Relaxed surfaces of Ag3Pt2F (P-3m1)

Miller indices refer to the conventional cell with roughly a = 2.8 Å, c = 12.9 Å. A slab's termination, or an adsorbate's site, needn't be the most stable one. Unless it was free, the lattice is the bulk crystal's, which may come from another functional.

A (0001) slab (6 Ag, 2 F and 4 Pt atoms), relaxed in RPBE:
12
Lattice="2.898 0 0 0 5.0194 0 0 0 27.6115" pbc="T T F"
F 0 0.231 7.505
Ag 1.449 4.17 9.004
Ag 0 1.738 9.122
Pt 0 3.365 11.396
Pt 1.449 0.816 11.464
Ag 1.449 2.521 13.777
Ag 0 5.008 13.834
Pt 0 1.694 16.147
Pt 1.449 4.164 16.215
Ag 1.449 0.772 18.489
Ag 0 3.359 18.607
F 1.449 2.278 20.106

A (0001) slab with O added as an adsorbate (12 Ag, 4 F, 1 O and 8 Pt atoms), relaxed in RPBE with the first 18 atoms held:
25
Lattice="2.898 5.0194 0 -2.898 5.0194 0 0 0 27.6115" pbc="T T F"
F 0 0.231 6.255
F 0 5.251 6.255
Ag -1.449 4.17 7.754
Ag 1.449 4.17 7.754
Ag 0 1.738 7.872
Ag 0 6.757 7.872
Pt 0 3.365 10.146
Pt 0 8.385 10.146
Pt -1.449 5.835 10.214
Pt 1.449 5.835 10.214
Ag -1.449 2.521 12.527
Ag 1.449 2.521 12.527
Ag 0 5.008 12.584
Ag 0 10.027 12.584
Pt 0 1.694 14.897
Pt 0 6.713 14.897
Pt -1.449 4.164 14.965
Pt 1.449 4.164 14.965
Ag -1.419 5.825 17.251
Ag 1.419 5.825 17.251
Ag 0 8.289 17.272
Ag 0 3.381 17.393
O 0 9.963 18.506
F -1.434 7.4 18.855
F 1.434 7.4 18.855

A (0001) slab with O added as an adsorbate (12 Ag, 4 F, 1 O and 8 Pt atoms), relaxed in RPBE with the first 18 atoms held:
25
Lattice="2.898 5.0194 0 -2.898 5.0194 0 0 0 27.6115" pbc="T T F"
F 0 0.231 6.255
F 0 5.251 6.255
Ag -1.449 4.17 7.754
Ag 1.449 4.17 7.754
Ag 0 1.738 7.872
Ag 0 6.757 7.872
Pt 0 3.365 10.146
Pt 0 8.385 10.146
Pt -1.449 5.835 10.214
Pt 1.449 5.835 10.214
Ag -1.449 2.521 12.527
Ag 1.449 2.521 12.527
Ag 0 5.008 12.584
Ag 0 10.027 12.584
Pt 0 1.694 14.897
Pt 0 6.713 14.897
Pt -1.449 4.164 14.965
Pt 1.449 4.164 14.965
Ag 1.449 5.794 17.197
Ag -1.449 5.861 17.268
Ag -0.009 3.38 17.372
Ag 0.009 8.399 17.372
F 1.45 7.151 18.867
O 1.45 3.362 19.15
F -1.449 6.98 19.628

A (0001) slab with O added as an adsorbate (12 Ag, 4 F, 1 O and 8 Pt atoms), relaxed in RPBE with the first 18 atoms held:
25
Lattice="2.898 5.0194 0 -2.898 5.0194 0 0 0 27.6115" pbc="T T F"
F 0 0.231 6.255
F 0 5.251 6.255
Ag -1.449 4.17 7.754
Ag 1.449 4.17 7.754
Ag 0 1.738 7.872
Ag 0 6.757 7.872
Pt 0 3.365 10.146
Pt 0 8.385 10.146
Pt -1.449 5.835 10.214
Pt 1.449 5.835 10.214
Ag -1.449 2.521 12.527
Ag 1.449 2.521 12.527
Ag 0 5.008 12.584
Ag 0 10.027 12.584
Pt 0 1.694 14.897
Pt 0 6.713 14.897
Pt -1.449 4.164 14.965
Pt 1.449 4.164 14.965
Ag 1.449 5.751 17.168
Ag -1.449 5.917 17.228
Ag -0.039 3.329 17.488
Ag 0.039 8.349 17.488
O -1.449 4.447 18.668
F -1.449 7.511 18.928
F 1.449 6.647 19.009

A (0001) slab with O2H added as an adsorbate (12 Ag, 4 F, 1 H, 2 O and 8 Pt atoms), relaxed in RPBE with the first 18 atoms held:
27
Lattice="2.898 5.0194 0 -2.898 5.0194 0 0 0 27.6115" pbc="T T F"
F 0 0.231 6.255
F 0 5.251 6.255
Ag -1.449 4.17 7.754
Ag 1.449 4.17 7.754
Ag 0 1.738 7.872
Ag 0 6.757 7.872
Pt 0 3.365 10.146
Pt 0 8.385 10.146
Pt -1.449 5.835 10.214
Pt 1.449 5.835 10.214
Ag -1.449 2.521 12.527
Ag 1.449 2.521 12.527
Ag 0 5.008 12.584
Ag 0 10.027 12.584
Pt 0 1.694 14.897
Pt 0 6.713 14.897
Pt -1.449 4.164 14.965
Pt 1.449 4.164 14.965
Ag -0.003 3.369 17.316
Ag 1.449 5.809 17.26
Ag -1.448 5.888 17.287
Ag 0.004 8.389 17.316
F 1.45 7.362 18.867
F 1.45 3.646 19.166
O -1.448 5.612 19.542
H -1.446 7.52 19.917
O -1.445 6.588 20.443

A (0001) slab with O2H added as an adsorbate (12 Ag, 4 F, 1 H, 2 O and 8 Pt atoms), relaxed in RPBE with the first 18 atoms held:
27
Lattice="2.898 5.0194 0 -2.898 5.0194 0 0 0 27.6115" pbc="T T F"
F 0 0.231 6.255
F 0 5.251 6.255
Ag -1.449 4.17 7.754
Ag 1.449 4.17 7.754
Ag 0 1.738 7.872
Ag 0 6.757 7.872
Pt 0 3.365 10.146
Pt 0 8.385 10.146
Pt -1.449 5.835 10.214
Pt 1.449 5.835 10.214
Ag -1.449 2.521 12.527
Ag 1.449 2.521 12.527
Ag 0 5.008 12.584
Ag 0 10.027 12.584
Pt 0 1.694 14.897
Pt 0 6.713 14.897
Pt -1.449 4.164 14.965
Pt 1.449 4.164 14.965
Ag 1.449 5.904 17.249
Ag -0.03 3.343 17.323
Ag -1.445 5.878 17.299
Ag 0.017 8.378 17.34
F 1.373 4.255 18.901
O -1.8 5.771 19.607
F 1.052 7.409 19.687
H 0.304 6.921 20.085
O -0.99 6.11 20.527

A (0001) slab (12 Ag, 4 F and 8 Pt atoms), relaxed in RPBE with the first 18 atoms held:
24
Lattice="2.898 5.0194 0 -2.898 5.0194 0 0 0 27.6115" pbc="T T F"
F 0 0.231 6.255
F 0 5.251 6.255
Ag -1.449 4.17 7.754
Ag 1.449 4.17 7.754
Ag 0 1.738 7.872
Ag 0 6.757 7.872
Pt 0 3.365 10.146
Pt 0 8.385 10.146
Pt -1.449 5.835 10.214
Pt 1.449 5.835 10.214
Ag -1.449 2.521 12.527
Ag 1.449 2.521 12.527
Ag 0 5.008 12.584
Ag 0 10.027 12.584
Pt 0 1.694 14.897
Pt 0 6.713 14.897
Pt -1.449 4.164 14.965
Pt 1.449 4.164 14.965
Ag -1.449 5.868 17.25
Ag 0.006 3.356 17.338
Ag 1.449 5.842 17.274
Ag -0.006 8.375 17.338
F 1.449 4.174 18.948
F 1.449 7.465 18.898
